Relaxed point defects in Zn5Te4Se (P3m1)

Each is one defect in a periodic cell, named by the atoms that it adds and removes. Nearby atoms may have rearranged, and its site needn't be the most stable one. Unless it was free, the lattice is the bulk crystal's, which may come from another functional.

Zn in place of one Te atom (Se8Te31Zn41, charge +2), relaxed in r2SCAN+rVV10:
80
Lattice="8.4617 0 0 4.2309 7.328 0 0 0 34.8023" pbc="T T T"
Zn 4.234 0.035 0.079
Zn 8.465 0.036 0.078
Zn 6.354 3.7 0.087
Zn 10.58 3.699 0.079
Te 2.108 3.641 2.666
Te 6.339 3.642 2.672
Te 4.223 7.304 2.665
Te 8.454 7.303 2.666
Zn 4.217 2.406 3.592
Zn 8.449 2.407 3.593
Zn 6.332 6.073 3.594
Zn 10.563 6.071 3.592
Se 4.231 2.462 6.021
Se 8.462 2.463 6.021
Se 6.347 6.128 6.022
Se 10.578 6.127 6.02
Zn 4.242 0.035 6.703
Zn 8.473 0.036 6.7
Zn 6.358 3.7 6.701
Zn 10.588 3.7 6.701
Te 6.324 3.641 9.342
Te 10.554 3.643 9.34
Te 8.443 7.301 9.344
Te 12.672 7.307 9.339
Zn 4.199 2.409 10.235
Zn 8.433 2.41 10.242
Zn 6.315 6.076 10.242
Zn 10.556 6.075 10.243
Se 4.245 2.449 12.702
Se 8.479 2.446 12.712
Se 6.359 6.118 12.711
Se 10.602 6.119 12.712
Zn 4.261 0.019 13.319
Zn 2.145 3.685 13.319
Zn 6.372 3.682 13.313
Zn 0.032 0.021 13.359
Te 6.333 3.641 15.998
Te 2.119 3.651 16.011
Te 8.472 7.304 16.014
Te 4.241 7.314 16.061
Zn 4.222 2.408 16.869
Zn 8.449 2.449 16.868
Zn 6.364 6.061 16.875
Zn 10.57 6.071 16.901
Te 4.235 2.448 19.563
Te 8.463 2.598 19.581
Te 6.445 6.064 19.587
Te 10.613 6.136 19.607
Zn 0.101 0.093 19.858
Zn 4.278 0.045 20.481
Zn 2.179 3.701 20.481
Zn 6.296 3.659 20.538
Te 4.24 0.058 23.159
Te 2.169 3.644 23.152
Te 6.349 3.662 23.18
Zn 4.257 2.459 24.213
Zn 8.492 2.653 24.236
Zn 6.544 6.018 24.235
Zn 10.402 6.003 24.22
Zn 12.667 7.306 24.697
Te 4.204 2.432 26.787
Te 8.431 2.445 26.816
Te 6.326 6.093 26.814
Te 10.536 6.083 26.821
Zn 4.224 0.057 27.827
Zn 2.155 3.642 27.831
Zn 6.269 3.64 27.819
Zn 12.665 7.325 27.854
Te 2.099 3.631 30.391
Te 6.33 3.64 30.381
Te 8.433 7.311 30.385
Te 12.665 7.297 30.402
Zn 4.211 2.409 31.37
Zn 8.433 2.409 31.356
Zn 6.323 6.067 31.357
Zn 10.526 6.064 31.353
Te 4.232 2.468 33.942
Te 8.457 2.467 33.93
Te 6.341 6.128 33.931
Te 10.572 6.13 33.929

Zn in place of one Te atom (Se8Te31Zn41, charge -2), loosely relaxed in r2SCAN+rVV10:
80
Lattice="8.4617 0 0 4.2309 7.328 0 0 0 34.8023" pbc="T T T"
Zn 4.239 0.044 0.018
Zn 8.463 0.054 0.009
Zn 6.352 3.708 0.037
Zn 10.582 3.717 0.008
Te 6.343 3.659 2.682
Te 10.568 3.652 2.657
Te 8.46 7.321 2.667
Te 12.678 7.318 2.657
Zn 4.213 2.423 3.602
Zn 8.452 2.414 3.6
Zn 6.328 6.097 3.596
Zn 10.565 6.077 3.603
Se 4.253 2.457 6.048
Se 8.491 2.456 6.044
Se 6.37 6.127 6.042
Se 10.603 6.121 6.048
Zn 0.04 0.03 6.763
Zn 4.269 0.03 6.764
Zn 2.154 3.693 6.766
Zn 6.387 3.696 6.752
Te 2.136 3.625 9.387
Te 6.368 3.634 9.372
Te 4.248 7.293 9.383
Te 8.482 7.291 9.385
Zn 4.25 2.397 10.333
Zn 8.464 2.397 10.339
Zn 6.352 6.061 10.343
Zn 10.586 6.058 10.343
Se 4.334 2.438 12.749
Se 8.541 2.425 12.754
Se 6.437 6.096 12.759
Se 10.664 6.088 12.759
Zn 0.111 0 13.527
Zn 4.342 0.016 13.51
Zn 2.224 3.65 13.492
Zn 6.461 3.673 13.532
Te 2.183 3.553 16.081
Te 6.426 3.616 16.135
Te 4.295 7.267 16.121
Te 8.54 7.262 16.099
Zn 10.628 5.976 17.034
Zn 4.3 2.362 17.09
Zn 8.52 2.371 17.141
Zn 6.414 6.056 17.117
Te 10.715 6.017 19.597
Te 8.515 2.324 19.719
Te 4.299 2.419 19.674
Te 6.452 6.12 19.684
Zn 2.137 3.625 20.646
Zn 8.651 7.288 20.587
Zn 6.441 3.661 20.651
Zn 4.333 7.217 20.922
Zn 7.316 0.612 22.974
Te 6.228 4.015 23.213
Zn 4.67 6.095 23.188
Te 8.886 7.219 23.192
Te 2.087 3.5 23.263
Zn 4.333 2.365 23.996
Zn 8.303 2.377 24.104
Zn 11.038 5.888 24.412
Te 6.294 6.229 26.53
Te 4.264 2.47 26.736
Te 8.437 2.506 26.791
Te 10.525 6.122 26.959
Zn 0.039 0.033 27.643
Zn 4.094 0.034 27.64
Zn 6.345 3.867 27.568
Zn 2.137 3.642 27.67
Te 4.195 0.038 30.346
Te 8.449 0.022 30.342
Te 6.334 3.721 30.294
Te 2.119 3.658 30.364
Zn 8.423 2.463 31.218
Zn 10.541 6.118 31.197
Zn 4.252 2.467 31.252
Zn 6.319 6.129 31.261
Te 4.235 2.483 33.917
Te 8.454 2.49 33.899
Te 6.343 6.143 33.923
Te 10.574 6.148 33.887

Zn in place of one Te atom (Se8Te31Zn41, charge +1, atomic moments summing to 0.5 μB), relaxed in r2SCAN+rVV10:
80
Lattice="8.4617 0 0 4.2309 7.328 0 0 0 34.8023" pbc="T T T"
Zn 4.268 0.046 0.042
Zn 2.147 3.712 0.043
Zn 6.37 3.709 0.044
Zn 0.028 0.046 0.05
Te 2.114 3.648 2.654
Te 6.341 3.648 2.655
Te 4.228 7.313 2.661
Te 8.462 7.311 2.653
Zn 4.219 2.412 3.585
Zn 8.451 2.416 3.586
Zn 6.337 6.077 3.585
Zn 10.567 6.076 3.587
Se 4.233 2.466 6.03
Se 8.464 2.467 6.03
Se 6.349 6.13 6.029
Se 10.579 6.131 6.03
Zn 4.244 0.039 6.719
Zn 8.475 0.039 6.716
Zn 6.359 3.704 6.721
Zn 10.59 3.703 6.719
Te 6.328 3.641 9.363
Te 10.557 3.641 9.361
Te 8.446 7.303 9.362
Te 12.676 7.306 9.359
Zn 4.204 2.409 10.265
Zn 8.437 2.408 10.27
Zn 6.321 6.076 10.27
Zn 10.557 6.074 10.268
Se 4.246 2.448 12.728
Se 8.481 2.45 12.734
Se 6.363 6.118 12.734
Se 10.604 6.121 12.733
Zn 0.035 0.024 13.406
Zn 4.266 0.018 13.385
Zn 2.147 3.689 13.38
Zn 6.376 3.685 13.377
Te 6.318 3.632 16.038
Te 2.106 3.645 16.051
Te 4.234 7.308 16.089
Te 8.465 7.289 16.059
Zn 4.203 2.397 16.94
Zn 8.435 2.439 16.943
Zn 6.351 6.052 16.955
Zn 10.569 6.066 16.979
Te 4.173 2.428 19.6
Te 8.42 2.587 19.627
Te 6.41 6.035 19.638
Te 10.587 6.132 19.663
Zn 0.082 0.087 19.988
Zn 4.241 0.036 20.572
Zn 6.23 3.624 20.625
Zn 2.135 3.699 20.584
Te 2.092 3.574 23.205
Te 6.296 3.607 23.211
Te 8.376 7.322 23.208
Zn 4.228 7.305 23.768
Zn 4.215 2.41 24.244
Zn 8.358 2.388 24.172
Zn 6.263 5.983 24.183
Zn 10.281 5.911 24.256
Te 4.26 2.469 26.825
Te 8.503 2.515 26.787
Te 6.404 6.13 26.793
Te 10.636 6.156 26.795
Zn 4.287 0.045 27.777
Zn 0.103 0.092 27.762
Zn 2.174 3.72 27.775
Zn 6.39 3.706 27.78
Te 4.238 0.001 30.369
Te 2.122 3.663 30.368
Te 6.361 3.661 30.374
Te 4.238 7.321 30.356
Zn 4.236 2.438 31.31
Zn 8.464 2.419 31.321
Zn 6.344 6.091 31.319
Zn 10.573 6.093 31.307
Te 4.25 2.476 33.911
Te 8.485 2.479 33.92
Te 6.37 6.145 33.919
Te 10.603 6.142 33.908

Zn in place of one Te atom (Se8Te31Zn41, charge -1, atomic moments summing to 0.5 μB), relaxed in r2SCAN+rVV10:
80
Lattice="8.4617 0 0 4.2309 7.328 0 0 0 34.8023" pbc="T T T"
Zn 4.243 0.04 0.014
Zn 8.466 0.045 0.01
Zn 6.353 3.706 0.019
Zn 10.586 3.706 0.006
Te 2.117 3.645 2.651
Te 6.347 3.653 2.663
Te 4.227 7.312 2.655
Te 8.467 7.313 2.658
Zn 4.225 2.414 3.592
Zn 8.456 2.413 3.591
Zn 6.34 6.085 3.589
Zn 10.572 6.072 3.595
Se 4.254 2.456 6.045
Se 8.487 2.457 6.044
Se 6.371 6.123 6.043
Se 10.602 6.119 6.047
Zn 0.038 0.029 6.76
Zn 4.269 0.029 6.761
Zn 2.154 3.692 6.762
Zn 6.384 3.694 6.756
Te 2.133 3.631 9.393
Te 6.366 3.635 9.385
Te 4.248 7.298 9.389
Te 8.481 7.297 9.392
Zn 4.243 2.402 10.335
Zn 8.466 2.401 10.335
Zn 6.353 6.065 10.334
Zn 10.586 6.063 10.34
Se 4.326 2.423 12.768
Se 8.54 2.426 12.767
Se 6.428 6.093 12.766
Se 10.664 6.081 12.773
Zn 0.106 -0.001 13.516
Zn 2.223 3.645 13.501
Zn 6.453 3.67 13.522
Zn 8.567 7.322 13.506
Te 2.167 3.554 16.111
Te 6.424 3.628 16.144
Te 4.297 7.264 16.128
Te 8.535 7.271 16.115
Zn 10.63 5.991 17.018
Zn 4.302 2.376 17.075
Zn 8.497 2.351 17.137
Zn 6.412 6.067 17.121
Te 10.707 6.027 19.607
Te 4.316 2.42 19.671
Te 8.508 2.359 19.748
Te 6.455 6.135 19.716
Zn 2.171 3.627 20.621
Zn 8.653 7.304 20.596
Zn 6.418 3.678 20.674
Zn 4.314 7.249 20.844
Zn 7.308 0.682 22.952
Zn 4.61 6.064 23.1
Te 2.114 3.441 23.239
Te 6.225 4.029 23.24
Te 8.86 7.268 23.208
Zn 4.365 2.401 24.116
Zn 8.3 2.426 24.162
Zn 10.835 5.815 24.309
Te 6.313 6.217 26.531
Te 4.283 2.463 26.776
Te 8.441 2.515 26.803
Te 10.585 6.122 26.878
Zn 4.134 0.004 27.641
Zn 6.354 3.878 27.633
Zn 0.082 0.04 27.675
Zn 2.149 3.657 27.683
Te 4.218 0.011 30.321
Te 8.454 0.024 30.338
Te 2.118 3.656 30.347
Te 6.333 3.711 30.311
Zn 4.243 2.444 31.241
Zn 8.426 2.464 31.237
Zn 10.559 6.107 31.214
Zn 6.327 6.127 31.261
Te 4.237 2.473 33.894
Te 8.459 2.481 33.895
Te 6.347 6.143 33.909
Te 10.579 6.138 33.882
